Relaxed point defects in CsLi2PSe4 (I-42m)

Each is one defect in a periodic cell, named by the atoms that it adds and removes. Nearby atoms may have rearranged, and its site needn't be the most stable one. Unless it was free, the lattice is the bulk crystal's, which may come from another functional.

One interstitial H atom (Cs6HLi12P6Se24, charge +1), loosely relaxed in r2SCAN+rVV10:
49
Lattice="-7.0341 0 8.7838 -7.0341 0 -8.7838 -3.5171 -10.5512 -4.3919" pbc="T T T"
Se -9.08 -9.563 -9.905
H -8.129 -9.425 -8.796
Se -11.808 -9.259 -7.493
Se -9.354 -4.801 -7.447
Li -14.105 -10.524 -6.593
Li -7.068 -3.583 -6.55
Li -10.487 -7.038 -6.494
Se -8.211 -8.335 -5.752
Se -8.267 -1.216 -5.706
Se -12.693 -5.835 -5.584
Se -5.685 -5.753 -5.603
P -14.097 -7.067 -4.397
P -7.009 -7.049 -4.405
Cs -10.516 -3.418 -4.392
Cs -10.507 -10.406 -4.343
P -7.087 -0.154 -4.208
Se -8.377 -5.813 -3.188
Se -5.756 -8.32 -3.088
Se -12.959 -8.382 -3.016
Se -5.882 -1.427 -2.913
Li -3.689 -6.678 -2.533
Li -14.02 -3.53 -2.295
Li -7.096 -10.492 -2.158
Li -10.602 -7.085 -2.215
Li -7.192 -3.58 -2.071
Li -3.453 -0.118 -2.036
Se -11.756 -4.794 -1.39
Se -4.85 -4.706 -1.276
Se -9.283 -9.213 -1.21
Se -2.156 -2.299 -1.238
Se -9.285 -2.152 -1.153
Cs -6.993 -6.992 0.004
Cs -14.062 -6.827 -0.036
P -10.575 -3.544 -0.011
P -3.522 -3.497 0.016
Se -11.983 -9.339 1.156
Se -11.941 -2.313 1.216
Se -4.784 -2.171 1.245
Se -9.309 -4.808 1.283
Li -10.264 -0.362 1.742
Li -10.605 -7.078 2.097
Li -6.927 -3.586 2.16
Se -8.184 -1.38 3.032
Se -8.329 -8.3 3.064
Cs -10.544 -10.491 4.347
Cs -10.557 -3.362 4.355
P -7.057 -0.017 4.358
Se -8.34 -5.706 5.577
Se -5.781 -1.243 5.685

One interstitial H atom (Cs6HLi12P6Se24, charge -1), loosely relaxed in r2SCAN+rVV10:
49
Lattice="-7.0341 0 8.7838 -7.0341 0 -8.7838 -3.5171 -10.5512 -4.3919" pbc="T T T"
Se -9.134 -9.454 -9.93
Se -11.824 -9.373 -7.479
Se -9.257 -4.769 -7.524
Li -7.163 -10.422 -6.703
Li -10.592 -7.01 -6.684
Li -6.947 -3.518 -6.696
Se -5.783 -5.66 -5.961
Se -8.463 -8.233 -5.949
Se -12.83 -5.74 -5.664
Se -8.191 -1.481 -5.563
P -6.983 -7.096 -4.658
P -14.1 -7.034 -4.399
Cs -10.589 -3.534 -4.383
Cs -3.606 -3.549 -4.428
Cs -10.491 -10.497 -4.349
Cs -3.65 -10.482 -4.333
P -6.971 -0.142 -4.295
Se -8.276 -5.784 -3.297
Se -12.785 -8.297 -3.143
Se -5.75 -1.382 -2.947
Se -5.66 -8.506 -2.482
Li -10.404 -6.988 -2.321
Li -7.083 -3.649 -2.309
Li -14.118 -3.515 -2.188
Li -10.589 -0.025 -2.153
Li -3.489 -7.19 -2.062
Se -11.802 -4.766 -1.275
Se -9.224 -2.199 -1.321
Se -2.273 -2.235 -1.314
Se -9.208 -9.34 -1.221
Se -4.784 -4.858 -1.25
H -5.198 -9.034 -1.141
Cs -14.08 -7.003 -0.109
P -3.519 -3.527 -0.02
P -10.529 -3.441 -0.047
Cs -7.119 -6.989 0.093
Se -11.847 -9.232 1.245
Se -11.803 -2.117 1.18
Se -9.258 -4.688 1.265
Se -4.792 -2.241 1.264
Li -10.632 -6.921 2.109
Li -7.023 -3.47 2.162
Li -10.469 -0.037 2.184
Li -3.403 -0.145 2.33
Se -8.359 -8.324 3.143
Se -8.307 -1.306 3.158
P -7.036 -0.004 4.426
Se -8.36 -5.758 5.642
Se -5.801 -1.291 5.743

One interstitial H atom (Cs6HLi12P6Se24, atomic moments summing to 0.6 μB), loosely relaxed in r2SCAN+rVV10:
49
Lattice="-7.0341 0 8.7838 -7.0341 0 -8.7838 -3.5171 -10.5512 -4.3919" pbc="T T T"
Se -9.128 -9.415 -10.004
Se -11.835 -9.309 -7.606
Se -9.273 -4.781 -7.484
Li -7.04 -10.525 -6.674
Li -10.601 -7.018 -6.672
Li -6.959 -3.542 -6.669
Se -8.392 -8.287 -5.774
Se -12.793 -5.77 -5.673
Se -5.742 -5.753 -5.742
Se -8.188 -1.448 -5.618
P -7.158 -6.945 -4.53
Cs -10.574 -10.514 -4.379
Cs -3.561 -10.537 -4.378
P -14.078 -7.043 -4.402
Cs -10.614 -3.491 -4.407
Cs -3.574 -3.502 -4.387
P -6.963 -0.097 -4.373
Se -8.368 -5.705 -3.176
Se -12.806 -8.305 -3.103
Se -5.751 -1.299 -2.977
Se -5.633 -8.488 -2.704
Li -3.415 -7.149 -2.153
Li -10.54 -7.039 -2.235
Li -7.022 -3.559 -2.218
Li -14.09 -3.529 -2.21
Li -10.56 -0.026 -2.196
Se -9.217 -9.328 -1.265
Se -4.755 -4.874 -1.266
Se -11.816 -4.797 -1.276
Se -9.236 -2.254 -1.291
Se -2.232 -2.264 -1.284
H -5.342 -8.789 -1.245
Cs -14.089 -7.002 -0.04
Cs -7.13 -6.964 0.045
P -10.547 -3.497 -0.019
P -3.515 -3.542 -0.014
Se -11.83 -9.239 1.231
Se -11.825 -2.191 1.216
Se -4.818 -2.248 1.223
Se -9.306 -4.748 1.318
Li -10.541 -7.038 2.158
Li -7.033 -3.51 2.184
Li -3.434 -0.15 2.248
Li -10.483 -0.06 2.167
Se -8.312 -8.341 3.121
Se -8.295 -1.307 3.141
P -7.021 -0.006 4.398
Se -8.339 -5.752 5.622
Se -5.782 -1.277 5.718
